Relaxed structures from a DFT study of a free-standing (001) film of 8 cation layers cut from monoclinic (P21/c) ZrO2; bare

They can include metastable forms, forms that only their symmetry keeps from distorting, and reference structures, such as a clean host or a free molecule. Many lattices were held, and may come from another functional. Learned potentials proposed many of the starting structures, and made any amorphous part.

A film (32 O and 16 Zr atoms), relaxed in r2SCAN+rVV10:
48
Lattice="5.1297 0 0 0 5.2336 0 0 0 34.6" pbc="T T F"
O 4.145 1.503 7.014
O 1.345 4.181 7.343
Zr 2.914 0.226 7.925
Zr 0.169 2.78 8.154
O 1.667 1.534 8.682
O 3.72 3.902 9.069
O 4.06 1.215 9.601
O 0.928 3.556 10.097
Zr 2.588 2.382 10.517
Zr 4.862 4.993 10.876
O 1.366 0.951 11.287
O 3.281 3.903 11.833
O 3.721 1.35 12.186
O 0.493 4.293 12.785
Zr 2.177 0.225 13.145
Zr 4.417 2.832 13.543
O 0.969 1.685 13.897
O 2.849 3.946 14.515
O 3.313 1.264 14.803
O 0.055 3.525 15.446
Zr 1.754 2.388 15.78
Zr 3.986 5.006 16.185
O 0.553 0.907 16.517
O 2.418 3.889 17.166
O 2.89 1.342 17.434
O 4.755 4.324 18.084
Zr 1.322 0.225 18.415
Zr 3.554 2.843 18.82
O 0.123 1.706 19.153
O 1.994 3.967 19.797
O 2.459 1.285 20.085
O 4.338 3.546 20.703
Zr 0.889 2.399 21.057
Zr 3.129 5.006 21.455
O 4.814 0.938 21.814
O 1.587 3.881 22.414
O 2.026 1.328 22.767
O 3.941 4.28 23.313
Zr 0.445 0.238 23.724
Zr 2.718 2.849 24.084
O 4.379 1.676 24.503
O 1.248 4.017 24.999
O 1.587 1.33 25.531
O 3.641 3.698 25.918
Zr 0.008 2.452 26.446
Zr 2.394 5.006 26.675
O 3.963 1.051 27.257
O 1.162 3.73 27.586
